Relaxed structures from a DFT study of these cases:
- W on In's site with added H near the interface of amorphous Al2O3 on bixbyite In2O3(001)
- W on In's site near the interface of amorphous Al2O3 on bixbyite In2O3(001)

They can include metastable forms and reference structures, such as a clean host or a free molecule. Learned potentials proposed many of the starting structures, and made any amorphous part.

A periodic cell (Al44HIn47O138W, charge +2), relaxed in HSE06:
231
Lattice="10.1571 0 0 0 10.1571 0 0 0 26.5713" pbc="T T T"
O 9.586 3.235 0.004
O 6.444 3.997 0.176
O 1.951 4.505 0.284
O 3.871 9.495 0.361
In 2.684 7.788 0.956
In 7.87 2.693 1.123
In 0.081 4.96 1.09
In 0.216 9.846 1.08
In 5.296 0.574 1.25
In 2.713 2.788 1.249
In 7.614 7.764 1.152
In 5.359 5.436 1.275
O 9.313 1.242 2.116
O 6.316 9.096 2.148
O 1.195 6.43 2.153
O 4.198 4.045 2.255
O 4.008 6.795 2.336
O 1.715 9.17 2.426
O 8.745 4.128 2.494
O 6.802 6.344 2.539
O 9.077 8.665 2.488
O 3.67 1.339 2.562
O 6.504 1.728 2.642
O 1.381 3.623 2.7
In 7.826 0.12 3.33
In 2.656 5.24 3.31
In 0.484 7.756 3.649
In 9.984 2.663 3.679
In 5.528 7.754 3.665
In 4.919 2.672 3.764
In 2.674 0.145 3.99
In 7.798 5.213 4.061
O 1.352 1.685 4.846
O 6.447 3.664 4.85
O 9.121 6.791 4.824
O 4.02 8.712 4.771
O 8.754 1.254 4.89
O 3.661 4.127 4.927
O 1.74 6.341 4.889
O 6.803 9.176 4.876
O 6.331 6.422 5.249
O 1.267 9.094 5.222
O 4.108 1.32 5.293
O 9.208 4.016 5.271
In 0.165 0.48 6.215
In 2.689 2.687 6.214
In 7.787 2.675 6.224
In 5.231 4.878 6.231
In 0.171 5.563 6.208
In 2.689 7.758 6.201
In 7.767 7.756 6.204
In 5.242 9.944 6.199
O 6.357 1.325 7.196
O 1.265 4.025 7.226
O 4.118 6.413 7.214
O 9.198 9.106 7.191
O 1.718 1.265 7.596
O 6.808 4.088 7.592
O 8.747 6.341 7.586
O 1.359 6.791 7.647
O 3.671 9.171 7.559
O 9.115 1.721 7.677
O 4.032 3.638 7.682
O 6.438 8.712 7.653
In 7.776 0.134 8.391
In 2.693 5.215 8.402
In 5.567 2.652 8.746
In 4.894 7.757 8.734
In 9.985 7.768 8.729
In 0.503 2.676 8.766
In 2.693 0.138 9.081
In 7.793 5.201 9.096
O 6.787 1.218 9.947
O 4.025 1.688 9.944
O 6.431 6.772 9.928
O 1.36 8.731 9.891
O 9.138 3.643 10.001
O 1.737 4.098 9.979
O 3.652 6.348 9.959
O 8.76 9.185 9.951
O 6.373 4.008 10.319
O 9.225 6.402 10.339
O 4.122 9.112 10.322
O 1.255 1.328 10.364
In 5.213 5.522 11.207
In 7.798 7.766 11.243
In 5.206 0.471 11.305
In 2.656 2.635 11.327
In 7.746 2.62 11.267
In 0.209 4.896 11.269
In 2.738 7.804 11.281
In 0.163 9.938 11.303
O 4.103 3.994 12.171
O 6.327 9.022 12.242
O 1.371 6.42 12.288
O 9.177 1.306 12.354
O 6.387 1.7 12.643
O 1.258 3.66 12.732
O 7.095 6.119 12.663
O 4.194 6.809 12.674
O 9.129 8.686 12.684
O 1.714 9.132 12.674
O 3.576 1.297 12.857
O 8.434 3.901 12.899
H 9.325 5.881 13.155
In 7.717 0.084 13.407
In 2.76 5.25 13.371
In 4.889 2.703 13.823
In 0.445 7.647 13.798
In 9.963 2.655 13.904
In 5.481 7.845 13.937
W 7.976 5.347 14.097
In 2.523 0.059 14.29
O 3.912 4.33 14.807
O 8.745 6.901 14.937
O 6.971 8.971 14.885
O 4.153 9.07 15.007
O 1.01 1.39 15.073
O 6.859 3.635 15.057
O 6.351 6.051 15.077
O 8.652 1.137 15.186
O 5.736 1.335 15.248
O 9.372 4.383 15.183
O 2.072 6.312 15.183
O 1.04 8.877 15.422
Al 7.235 2.005 15.787
Al 7.916 8.094 16.023
Al 4.736 0.178 16.117
Al 10.114 0.15 16.111
O 3.276 1.156 16.221
Al 6.067 4.724 16.247
O 1.569 3.863 16.313
Al 3.044 4.911 16.274
Al 1.878 2.093 16.733
Al 0.058 4.809 16.701
Al 1.652 7.306 16.666
O 9.088 9.049 16.936
O 4.651 4.114 17.103
O 0.086 6.524 17.149
O 6.937 7.548 17.34
O 7.468 4.884 17.39
O 0.607 1.072 17.527
O 7.287 2.081 17.539
O 2.822 6.117 17.588
O 5.562 9.911 17.578
O 1.442 8.504 18.011
O 9.762 3.924 18.241
O 2.435 2.826 18.404
Al 7.992 3.464 18.435
Al 7.547 6.316 18.434
Al 9.855 8.148 18.392
Al 4.167 3.227 18.563
Al 5.809 8.304 18.613
Al 6.486 0.833 18.726
O 4.097 7.991 18.947
Al 0.735 0.723 19.284
Al 1.083 3.611 19.336
O 4.983 1.825 19.356
Al 3.288 6.213 19.4
O 6.191 6.631 19.438
O 8.882 6.962 19.432
Al 2.576 8.734 19.36
O 4.265 4.588 19.649
O 6.806 9.423 19.588
O 9.723 9.552 19.603
O 2.437 0.291 19.747
O 6.924 3.948 19.715
O 7.695 1.477 20.011
O 0.278 2.228 20.143
O 1.849 4.936 20.179
O 2.071 7.351 20.296
Al 5.927 5.355 20.63
Al 8.221 9.856 20.666
Al 3.927 1.036 20.784
Al 6.492 2.602 20.924
O 4.261 6.281 21.212
Al 8.564 6.804 21.27
Al 3.7 4.259 21.423
O 3.092 2.505 21.49
Al 9.275 2.295 21.582
Al 1.659 6.188 21.647
O 5.535 1.256 21.725
O 7.306 5.7 21.743
O 5.448 3.97 21.785
O 7.893 8.395 21.793
O 3.731 9.521 21.764
O 9.18 0.561 22.002
O 10.051 6.135 22
O 7.764 2.973 22.1
Al 3.988 7.739 22.209
O 0.154 3.416 22.495
O 2.471 4.697 22.637
Al 1.828 2.884 22.816
O 1.496 1 22.94
O 2.399 7.376 22.864
Al 6.954 4.254 23.108
Al 2.936 0.02 23.207
Al 6.943 8.325 23.349
Al 0.009 0.105 23.405
Al 9.977 4.978 23.411
Al 5.734 1.215 23.479
O 5.228 7.756 23.485
O 0.122 8.604 23.965
O 6.908 10.053 23.977
O 4.113 0.948 24.119
O 6.167 2.757 24.167
O 8.447 4.708 24.17
O 6.138 5.413 24.182
O 7.96 7.424 24.443
O 1.649 3.189 24.593
O 0.879 5.896 24.562
Al 1.767 7.727 24.551
O 2.511 9.373 24.66
O 9.495 1.084 24.779
Al 4.839 6.365 24.91
Al 2.328 4.893 25.186
O 4.108 4.601 25.292
Al 7.509 5.851 25.251
Al 7.934 0.372 25.381
Al 9.463 7.814 25.408
O 3.145 6.828 25.468
Al 0.475 2.278 25.582
Al 5.265 3.283 25.586
Al 3.234 0.493 25.758
O 6.036 6.732 26.305
O 0.893 8.101 26.338
O 8.626 9.178 26.329
O 4.219 2.018 26.441
O 1.594 1.193 26.536
O 6.949 1.176 26.531
O 8.802 6.37 26.545

A periodic cell (Al44HIn47O138W, charge +2, net moment 2 μB), relaxed in HSE06:
231
Lattice="10.1571 0 0 0 10.1571 0 0 0 26.5713" pbc="T T T"
O 9.589 3.248 0.003
O 6.456 4.017 0.169
O 1.955 4.508 0.288
O 3.876 9.502 0.359
In 2.687 7.798 0.967
In 7.873 2.705 1.127
In 0.087 4.966 1.102
In 0.218 9.856 1.088
In 7.621 7.772 1.163
In 5.298 0.582 1.254
In 2.717 2.795 1.259
In 5.363 5.446 1.281
O 9.313 1.254 2.11
O 6.319 9.105 2.145
O 1.2 6.443 2.151
O 4.202 4.052 2.251
O 4.013 6.803 2.339
O 1.719 9.179 2.424
O 8.746 4.14 2.494
O 6.805 6.354 2.539
O 9.082 8.677 2.488
O 3.672 1.346 2.561
O 6.505 1.739 2.636
O 1.379 3.637 2.701
In 7.826 0.132 3.332
In 2.66 5.25 3.316
In 9.985 2.674 3.685
In 0.485 7.764 3.653
In 5.529 7.766 3.671
In 4.922 2.681 3.767
In 2.674 0.155 3.994
In 7.797 5.223 4.066
O 1.353 1.694 4.842
O 6.448 3.677 4.843
O 9.118 6.802 4.819
O 4.016 8.723 4.767
O 8.754 1.266 4.881
O 3.663 4.136 4.921
O 1.737 6.352 4.887
O 6.8 9.188 4.869
O 6.329 6.434 5.246
O 1.263 9.104 5.216
O 4.108 1.331 5.288
O 9.208 4.027 5.269
In 0.161 0.486 6.213
In 2.691 2.697 6.214
In 7.785 2.686 6.222
In 5.227 4.892 6.231
In 0.169 5.575 6.21
In 2.683 7.768 6.204
In 7.763 7.77 6.204
In 5.238 9.956 6.201
O 6.353 1.341 7.188
O 1.27 4.037 7.213
O 4.109 6.426 7.205
O 9.193 9.111 7.188
O 3.659 9.184 7.549
O 1.72 1.272 7.588
O 6.803 4.105 7.576
O 8.741 6.352 7.576
O 1.349 6.802 7.647
O 6.426 8.73 7.642
O 9.117 1.719 7.656
O 4.029 3.653 7.678
In 7.768 0.147 8.386
In 2.687 5.227 8.408
In 0.504 2.688 8.745
In 5.574 2.678 8.744
In 4.879 7.771 8.732
In 9.963 7.767 8.737
In 2.688 0.145 9.079
In 7.783 5.222 9.084
O 6.795 1.251 9.938
O 4.029 1.703 9.921
O 9.131 3.643 9.92
O 6.418 6.794 9.892
O 1.337 8.735 9.892
O 8.738 9.193 9.945
O 1.718 4.113 9.979
O 3.642 6.356 9.954
O 6.382 4.038 10.313
O 4.097 9.125 10.312
O 1.258 1.342 10.351
O 9.204 6.412 10.351
In 7.772 2.672 11.246
In 5.24 5.563 11.237
In 5.21 0.494 11.283
In 2.68 2.659 11.3
In 0.161 4.86 11.283
In 2.704 7.794 11.262
In 7.755 7.768 11.254
In 0.133 9.973 11.268
O 4.127 4.009 12.15
O 6.311 9.085 12.213
O 9.175 1.347 12.353
O 1.256 6.395 12.357
O 6.427 1.774 12.628
O 4.081 6.831 12.645
O 1.345 3.63 12.738
O 8.693 4.128 12.714
O 6.908 6.273 12.702
O 9.099 8.74 12.663
O 1.696 9.159 12.651
O 3.62 1.283 12.821
In 7.681 0.118 13.4
In 2.769 5.24 13.37
In 0.425 7.743 13.73
In 4.901 2.704 13.799
In 10.029 2.636 13.868
In 5.511 7.754 13.875
W 7.854 5.241 14.128
In 2.591 0.034 14.25
O 3.938 4.272 14.795
O 8.821 6.858 14.888
O 6.951 8.971 14.853
O 6.821 3.651 15.012
O 4.198 9.048 14.951
O 1.046 1.292 15.054
O 8.675 1.082 15.196
O 5.799 1.33 15.222
O 6.287 6.16 15.227
O 2.255 6.256 15.227
O 9.299 4.098 15.253
O 1.074 8.772 15.449
Al 7.29 2.026 15.767
H 9.679 6.511 16.021
Al 7.846 8.038 15.956
Al 4.817 0.135 16.059
Al 10.124 0.102 16.074
O 3.342 1.096 16.219
O 1.641 3.738 16.275
Al 6.064 4.755 16.258
Al 3.078 4.878 16.259
Al 1.692 7.239 16.642
Al 1.938 1.992 16.725
Al 0.081 4.486 16.655
O 0.085 6.279 16.835
O 9.088 8.971 16.891
O 4.656 4.114 17.12
O 7.475 4.872 17.415
O 6.981 7.573 17.382
O 0.636 0.997 17.521
O 7.288 2.085 17.528
O 2.733 6.021 17.647
O 5.587 9.894 17.562
O 1.335 8.349 18.049
O 9.781 3.856 18.274
O 2.433 2.781 18.427
Al 7.545 6.31 18.446
Al 7.981 3.447 18.455
Al 9.748 8.326 18.464
Al 4.165 3.215 18.568
Al 5.805 8.306 18.61
Al 6.475 0.837 18.71
O 4.075 7.961 18.885
Al 0.761 0.761 19.302
Al 2.552 8.687 19.333
O 4.975 1.808 19.353
Al 1.111 3.598 19.37
Al 3.266 6.173 19.418
O 8.918 6.986 19.393
O 6.201 6.645 19.458
O 6.785 9.44 19.607
O 9.686 9.651 19.638
O 2.433 0.244 19.727
O 6.92 3.96 19.729
O 4.26 4.567 19.668
O 7.684 1.5 19.998
O 0.304 2.232 20.191
O 1.849 4.932 20.208
O 2.108 7.344 20.342
Al 5.932 5.369 20.649
Al 8.173 9.911 20.708
Al 3.948 1.02 20.789
Al 6.505 2.615 20.937
O 4.281 6.278 21.221
Al 8.577 6.822 21.275
Al 3.721 4.244 21.443
O 3.105 2.491 21.498
Al 9.3 2.314 21.627
O 5.558 1.258 21.73
O 7.325 5.713 21.741
Al 1.674 6.184 21.683
O 5.465 3.973 21.802
O 7.896 8.411 21.793
O 3.74 9.53 21.769
O 9.157 0.585 22.035
O 10.058 6.146 22.006
O 7.781 2.991 22.105
Al 3.99 7.741 22.21
O 0.172 3.435 22.526
O 2.497 4.69 22.652
Al 1.845 2.884 22.837
O 1.491 1.001 22.933
O 2.413 7.375 22.888
Al 6.958 4.258 23.125
Al 2.937 0.027 23.21
Al 0.01 0.109 23.421
Al 9.97 4.995 23.428
Al 6.945 8.33 23.358
Al 5.737 1.22 23.49
O 5.23 7.769 23.485
O 0.123 8.605 23.966
O 6.913 10.059 23.983
O 4.112 0.96 24.117
O 6.172 2.766 24.17
O 8.444 4.715 24.183
O 6.14 5.43 24.178
O 7.965 7.427 24.443
O 1.673 3.177 24.608
O 0.89 5.892 24.563
Al 1.773 7.736 24.571
O 2.507 9.387 24.664
O 9.502 1.092 24.791
Al 4.84 6.373 24.916
Al 2.337 4.893 25.195
O 4.117 4.609 25.295
Al 7.503 5.858 25.266
Al 7.938 0.383 25.39
Al 9.462 7.823 25.416
O 3.15 6.836 25.48
Al 0.484 2.285 25.597
Al 5.271 3.289 25.595
Al 3.235 0.504 25.765
O 6.039 6.74 26.305
O 0.897 8.104 26.334
O 8.628 9.187 26.332
O 4.222 2.026 26.442
O 1.598 1.197 26.547
O 6.946 1.194 26.527
O 8.804 6.381 26.549

A periodic cell (Al44HIn47O138W, charge +1, net moment 1 μB), relaxed in HSE06:
231
Lattice="10.1571 0 0 0 10.1571 0 0 0 26.5713" pbc="T T T"
O 9.582 3.226 0.005
O 6.439 3.988 0.18
O 1.946 4.494 0.273
O 3.869 9.49 0.363
In 2.68 7.782 0.959
In 7.867 2.686 1.128
In 0.082 4.95 1.094
In 0.212 9.84 1.083
In 2.71 2.786 1.25
In 7.612 7.758 1.154
In 5.291 0.571 1.254
In 5.357 5.432 1.278
O 9.31 1.239 2.117
O 6.314 9.092 2.145
O 1.193 6.427 2.152
O 4.192 4.042 2.254
O 4.006 6.792 2.336
O 1.713 9.167 2.425
O 8.739 4.126 2.495
O 6.798 6.341 2.538
O 9.075 8.662 2.486
O 3.664 1.338 2.562
O 6.498 1.725 2.642
O 1.373 3.624 2.695
In 7.824 0.119 3.337
In 2.652 5.239 3.32
In 9.979 2.665 3.689
In 0.482 7.755 3.655
In 5.524 7.756 3.673
In 4.913 2.673 3.772
In 2.667 0.147 3.999
In 7.793 5.215 4.068
O 1.348 1.691 4.848
O 6.442 3.668 4.847
O 9.114 6.795 4.82
O 4.012 8.716 4.769
O 8.749 1.26 4.889
O 3.656 4.128 4.925
O 1.732 6.347 4.889
O 6.796 9.178 4.87
O 6.325 6.425 5.247
O 1.259 9.1 5.221
O 4.101 1.323 5.292
O 9.204 4.021 5.272
In 0.159 0.487 6.229
In 2.684 2.694 6.229
In 7.781 2.681 6.236
In 5.224 4.884 6.242
In 0.164 5.571 6.223
In 2.681 7.764 6.214
In 7.761 7.762 6.212
In 5.234 9.951 6.21
O 6.349 1.337 7.194
O 1.264 4.034 7.227
O 4.106 6.421 7.207
O 9.189 9.112 7.19
O 1.714 1.273 7.598
O 6.802 4.1 7.585
O 8.739 6.346 7.575
O 6.424 8.726 7.641
O 3.658 9.183 7.555
O 9.114 1.726 7.674
O 4.027 3.648 7.683
O 1.348 6.8 7.65
In 7.764 0.142 8.403
In 2.687 5.226 8.43
In 4.883 7.766 8.745
In 9.969 7.773 8.749
In 0.498 2.691 8.782
In 5.563 2.672 8.767
In 2.685 0.15 9.096
In 7.779 5.218 9.101
O 6.778 1.238 9.942
O 4.016 1.706 9.945
O 6.427 6.792 9.889
O 1.346 8.746 9.89
O 9.127 3.651 9.98
O 1.716 4.114 9.991
O 3.656 6.362 9.959
O 8.744 9.19 9.95
O 6.371 4.03 10.319
O 9.211 6.409 10.33
O 4.107 9.13 10.316
O 1.253 1.344 10.367
In 5.19 0.491 11.325
In 7.748 2.637 11.27
In 2.659 2.658 11.344
In 0.165 4.895 11.311
In 5.241 5.565 11.259
In 2.723 7.813 11.287
In 7.772 7.766 11.271
In 0.145 9.963 11.309
O 4.112 4.013 12.168
O 6.311 9.069 12.235
O 1.348 6.431 12.287
O 9.173 1.335 12.364
O 6.395 1.734 12.636
O 1.268 3.661 12.742
O 6.912 6.262 12.651
O 4.115 6.845 12.672
O 9.115 8.73 12.673
O 1.698 9.156 12.667
O 8.502 3.962 12.835
O 3.597 1.309 12.859
H 9.289 6.015 13.026
In 7.695 0.105 13.419
In 2.752 5.263 13.368
In 4.922 2.73 13.841
In 0.417 7.667 13.78
In 9.97 2.667 13.934
In 5.52 7.777 13.919
W 8.034 5.399 14.031
In 2.551 0.043 14.285
O 3.889 4.318 14.8
O 8.785 6.947 14.916
O 6.967 8.981 14.889
O 6.797 3.605 15.02
O 4.17 9.041 14.992
O 1.036 1.375 15.075
O 6.372 6.123 15.137
O 8.665 1.142 15.194
O 5.761 1.295 15.235
O 9.356 4.298 15.23
O 2.091 6.288 15.206
O 1.057 8.86 15.423
Al 7.237 2.018 15.777
Al 7.911 8.083 16.008
Al 4.765 0.143 16.098
Al 10.125 0.143 16.101
O 3.306 1.135 16.229
Al 6.105 4.747 16.207
O 1.585 3.851 16.343
Al 3.051 4.917 16.269
Al 1.904 2.076 16.724
Al 0.051 4.782 16.699
Al 1.649 7.294 16.656
O 9.098 9.044 16.928
O 4.682 4.131 17.09
O 0.088 6.506 17.158
O 7.484 4.88 17.395
O 6.974 7.574 17.375
O 0.626 1.06 17.526
O 7.295 2.076 17.541
O 2.827 6.111 17.605
O 5.565 9.902 17.588
O 1.446 8.492 18.013
O 9.775 3.916 18.267
O 2.467 2.806 18.414
Al 8.002 3.467 18.424
Al 7.559 6.311 18.432
Al 9.855 8.132 18.372
Al 4.197 3.231 18.537
Al 5.824 8.303 18.618
Al 6.501 0.828 18.718
O 4.112 7.981 18.963
Al 0.747 0.704 19.274
Al 1.105 3.59 19.33
O 5.007 1.832 19.365
Al 3.312 6.207 19.392
O 6.206 6.622 19.449
O 8.892 6.95 19.44
Al 2.582 8.715 19.352
O 4.286 4.582 19.642
O 6.806 9.426 19.604
O 9.729 9.538 19.601
O 2.45 0.271 19.749
O 6.938 3.934 19.72
O 7.716 1.468 20.022
O 0.3 2.205 20.146
O 1.879 4.9 20.205
O 2.082 7.331 20.295
Al 5.933 5.334 20.623
Al 8.232 9.842 20.662
Al 3.93 1.029 20.774
Al 6.489 2.587 20.916
O 4.263 6.265 21.217
Al 8.565 6.788 21.263
Al 3.689 4.251 21.408
O 3.093 2.491 21.494
Al 9.265 2.278 21.557
Al 1.666 6.172 21.643
O 5.534 1.243 21.727
O 7.309 5.684 21.749
O 5.444 3.956 21.783
O 7.899 8.38 21.795
O 3.736 9.509 21.771
O 9.183 0.548 22.004
O 10.055 6.122 21.996
O 7.758 2.955 22.104
Al 3.988 7.727 22.204
O 0.147 3.399 22.485
O 2.476 4.683 22.654
Al 1.823 2.871 22.809
O 1.498 0.988 22.946
O 2.4 7.363 22.865
Al 6.951 4.244 23.1
Al 2.941 0.011 23.206
Al 6.945 8.313 23.344
Al 0.009 0.097 23.405
Al 9.976 4.962 23.403
Al 5.734 1.206 23.477
O 5.229 7.742 23.484
O 0.122 8.595 23.967
O 6.907 10.041 23.978
O 4.115 0.937 24.124
O 6.167 2.745 24.172
O 8.447 4.698 24.169
O 6.138 5.398 24.186
O 7.959 7.414 24.444
Al 1.768 7.717 24.548
O 1.638 3.176 24.588
O 0.874 5.887 24.56
O 2.512 9.363 24.66
O 9.492 1.073 24.782
Al 4.837 6.354 24.907
Al 2.323 4.878 25.171
Al 7.51 5.84 25.248
O 4.104 4.591 25.29
Al 7.931 0.362 25.381
Al 9.463 7.804 25.408
O 3.144 6.82 25.467
Al 0.47 2.269 25.582
Al 5.263 3.276 25.586
Al 3.232 0.485 25.757
O 6.034 6.723 26.303
O 0.892 8.093 26.338
O 8.624 9.168 26.328
O 4.216 2.011 26.442
O 1.591 1.186 26.535
O 6.948 1.167 26.534
O 8.8 6.362 26.546

A periodic cell (Al44HIn47O138W, net moment 2 μB), relaxed in HSE06:
231
Lattice="10.1571 0 0 0 10.1571 0 0 0 26.5713" pbc="T T T"
O 9.575 3.22 0.004
O 6.432 3.98 0.185
O 1.939 4.487 0.261
O 3.865 9.484 0.363
In 2.673 7.776 0.959
In 7.862 2.68 1.131
In 0.08 4.942 1.095
In 0.207 9.836 1.085
In 2.706 2.784 1.248
In 7.609 7.752 1.155
In 5.285 0.567 1.257
In 5.351 5.429 1.278
O 9.305 1.235 2.114
O 1.189 6.424 2.148
O 6.308 9.086 2.14
O 4.184 4.04 2.251
O 4.001 6.788 2.333
O 1.708 9.164 2.423
O 8.732 4.124 2.492
O 6.793 6.337 2.535
O 9.071 8.659 2.483
O 3.655 1.335 2.56
O 6.49 1.72 2.64
O 1.362 3.624 2.688
In 7.817 0.115 3.34
In 2.646 5.236 3.326
In 9.972 2.663 3.696
In 0.476 7.75 3.659
In 5.518 7.755 3.677
In 4.904 2.67 3.777
In 2.659 0.145 4.005
In 7.785 5.211 4.073
O 1.341 1.69 4.846
O 6.434 3.666 4.84
O 9.103 6.793 4.811
O 4.001 8.713 4.764
O 8.741 1.26 4.882
O 3.648 4.123 4.922
O 1.722 6.347 4.885
O 6.785 9.175 4.863
O 6.313 6.422 5.241
O 1.249 9.099 5.217
O 4.09 1.321 5.289
O 9.197 4.019 5.268
In 0.15 0.485 6.239
In 2.675 2.692 6.242
In 7.77 2.679 6.243
In 0.153 5.57 6.231
In 2.669 7.761 6.225
In 7.751 7.761 6.218
In 5.222 9.95 6.219
In 5.212 4.884 6.252
O 6.337 1.339 7.189
O 1.257 4.033 7.223
O 4.088 6.42 7.205
O 9.177 9.106 7.182
O 1.705 1.271 7.596
O 6.79 4.102 7.57
O 8.725 6.34 7.558
O 1.332 6.798 7.648
O 6.405 8.73 7.628
O 3.641 9.185 7.551
O 9.109 1.717 7.663
O 4.016 3.649 7.684
In 7.751 0.139 8.412
In 2.669 5.225 8.454
In 0.487 2.695 8.793
In 5.555 2.677 8.781
In 4.866 7.767 8.757
In 9.948 7.763 8.764
In 2.67 0.148 9.11
In 7.766 5.218 9.101
O 6.418 6.795 9.849
O 6.768 1.244 9.938
O 4.003 1.709 9.941
O 9.107 3.647 9.934
O 1.33 8.741 9.885
O 8.724 9.178 9.941
O 1.686 4.117 10.001
O 3.646 6.364 9.961
O 6.358 4.031 10.306
O 9.194 6.402 10.317
O 4.084 9.132 10.316
O 1.245 1.34 10.363
In 5.174 0.499 11.335
In 7.752 2.648 11.274
In 5.247 5.579 11.28
In 7.747 7.746 11.291
In 2.692 7.805 11.303
In 0.126 9.958 11.313
In 2.652 2.667 11.351
In 0.099 4.88 11.371
O 4.114 4.014 12.165
O 6.295 9.1 12.227
O 1.318 6.422 12.3
O 9.168 1.321 12.358
O 6.393 1.756 12.635
O 6.81 6.314 12.611
O 8.62 3.959 12.745
O 4.064 6.862 12.68
O 9.085 8.745 12.656
O 1.665 9.154 12.669
O 1.308 3.648 12.757
O 3.6 1.301 12.856
H 9.205 6.113 12.987
In 7.683 0.11 13.419
In 2.744 5.267 13.372
In 4.923 2.738 13.839
In 0.339 7.647 13.791
In 9.975 2.67 13.93
In 5.541 7.754 13.9
W 8.029 5.37 14.05
In 2.551 0.018 14.279
O 3.901 4.318 14.8
O 6.951 9.004 14.9
O 6.817 3.611 15.022
O 8.853 6.99 14.999
O 4.181 9.041 14.985
O 1.054 1.373 15.078
O 8.679 1.134 15.201
O 5.777 1.312 15.239
O 9.39 4.283 15.246
O 6.359 6.144 15.152
O 2.12 6.269 15.236
O 1.077 8.853 15.429
Al 7.259 2.028 15.776
Al 7.928 8.102 15.996
Al 4.787 0.142 16.082
Al 10.141 0.143 16.102
O 3.33 1.137 16.241
Al 6.117 4.761 16.195
Al 3.075 4.934 16.27
O 1.618 3.857 16.377
Al 1.678 7.315 16.649
Al 1.924 2.076 16.715
Al 0.08 4.801 16.693
O 9.113 9.059 16.949
O 4.704 4.131 17.091
O 0.148 6.51 17.22
O 7.489 4.894 17.401
O 6.988 7.602 17.378
O 0.643 1.068 17.527
O 7.319 2.083 17.548
O 2.879 6.131 17.616
O 5.574 9.918 17.592
O 1.475 8.516 18.014
O 9.791 3.929 18.274
O 2.489 2.794 18.434
Al 8.019 3.49 18.411
Al 7.567 6.332 18.418
Al 9.883 8.12 18.36
Al 4.214 3.232 18.529
Al 5.841 8.32 18.61
Al 6.525 0.835 18.712
O 4.138 8.003 18.993
Al 0.763 0.7 19.267
Al 1.119 3.585 19.324
O 5.035 1.843 19.379
Al 3.359 6.226 19.387
O 6.213 6.62 19.446
O 8.895 6.956 19.444
Al 2.595 8.72 19.357
O 4.307 4.583 19.64
O 6.822 9.433 19.605
O 9.755 9.529 19.611
O 6.958 3.925 19.726
O 2.466 0.274 19.763
O 7.74 1.462 20.041
O 0.312 2.199 20.144
O 1.903 4.875 20.233
O 2.096 7.322 20.289
Al 5.945 5.32 20.609
Al 8.251 9.835 20.657
Al 3.936 1.031 20.771
Al 6.488 2.579 20.91
O 4.269 6.263 21.217
Al 8.567 6.783 21.253
Al 3.681 4.253 21.397
Al 9.253 2.269 21.533
O 3.098 2.486 21.502
Al 1.672 6.166 21.633
O 5.535 1.236 21.732
O 7.312 5.679 21.75
O 5.444 3.952 21.781
O 7.904 8.374 21.796
O 3.742 9.503 21.778
O 9.188 0.542 22.009
O 10.059 6.118 21.989
O 7.753 2.945 22.111
Al 3.99 7.723 22.2
O 0.141 3.391 22.476
O 2.483 4.678 22.673
Al 1.818 2.867 22.801
O 2.401 7.357 22.861
O 1.501 0.983 22.951
Al 6.947 4.24 23.091
Al 2.945 0.009 23.206
Al 6.947 8.308 23.338
Al 0.012 0.095 23.405
Al 9.974 4.956 23.391
Al 5.736 1.202 23.477
O 5.231 7.735 23.484
O 0.122 8.592 23.967
O 6.906 10.034 23.98
O 4.119 0.929 24.13
O 6.165 2.74 24.177
O 8.447 4.695 24.164
O 6.137 5.391 24.186
O 7.958 7.411 24.443
Al 1.767 7.711 24.542
O 1.63 3.169 24.583
O 0.867 5.884 24.555
O 2.511 9.357 24.658
O 9.491 1.065 24.785
Al 4.836 6.349 24.903
Al 2.319 4.869 25.155
Al 7.51 5.836 25.243
O 4.102 4.586 25.291
Al 7.929 0.356 25.381
Al 9.463 7.797 25.406
O 3.143 6.816 25.461
Al 0.466 2.265 25.581
Al 5.26 3.271 25.586
Al 3.23 0.48 25.757
O 6.031 6.717 26.301
O 0.89 8.088 26.337
O 8.622 9.16 26.326
O 4.212 2.007 26.443
O 1.589 1.182 26.533
O 6.946 1.159 26.534
O 8.797 6.356 26.544
